Relaxed structures: Fm-3m PaN(110) on Fm-3m Cu(110)

1 cell of PaN(110) on 2 of Cu(110), with [1-10] along [001]; the film is strained by +2.3% and +2.3% in the plane and −3.0% along its normal. The learned potential PET-MAD placed the film on the substrate, for up to three pairs of terminations. DFT then relaxed up to 6 Å on each side of the interface, with the rest of the substrate held and the rest of the film rigid, and the same atoms of each slab alone.

The interface (20 Cu, 7 N and 7 Pa atoms), relaxed in r2SCAN+rVV10:
34
Lattice="0 3.5694 0 -5.0479 0 0 0 0 38.4" pbc="T T F"
Cu -3.782 1.783 7.676
Cu -1.258 1.783 7.676
Cu -5.044 3.568 8.811
Cu -2.52 3.568 8.811
Cu -3.781 1.785 10.108
Cu -1.257 1.785 10.108
Cu -5.046 0 11.344
Cu -2.523 0 11.344
Cu -3.786 1.785 12.582
Cu -1.262 1.785 12.582
Cu -0.003 3.568 13.819
Cu -2.527 0.003 13.868
Cu -3.781 1.785 15.105
Cu -1.278 1.785 15.105
Cu -0.008 0.007 16.27
Cu -2.533 3.56 16.433
Cu -3.766 1.769 17.654
Cu -1.307 1.77 17.654
Cu -0.015 3.499 18.634
Cu -2.532 0.122 19.169
Pa -5.039 1.547 20.706
N -2.615 1.402 20.902
N -5.029 3.282 22.318
Pa -2.518 3.244 22.381
Pa -5.046 1.469 24.102
N -2.52 1.462 24.124
Pa -2.523 3.255 25.825
N -0.007 3.251 25.827
N -2.542 1.47 27.443
Pa 0 1.469 27.523
Pa -2.52 3.258 29.299
N -0.007 3.259 29.316
N -2.538 1.47 30.677
Pa -5.041 1.476 30.776

The strained slab of Fm-3m PaN(110) alone (7 N and 7 Pa atoms), relaxed in r2SCAN+rVV10:
14
Lattice="0 3.5694 0 -5.0479 0 0 0 0 23.04" pbc="T T F"
Pa -0.05 1.483 6.453
N -2.262 1.483 6.637
N -0.063 3.268 8
Pa -2.55 3.268 8.073
N -2.558 1.484 9.829
Pa -0.016 1.483 9.808
Pa -2.536 3.27 11.524
N -0.021 3.266 11.526
N -2.555 1.484 13.141
Pa -0.013 1.483 13.221
Pa -2.533 3.273 14.998
N -0.021 3.274 15.014
N -2.552 1.485 16.376
Pa -0.006 1.49 16.475
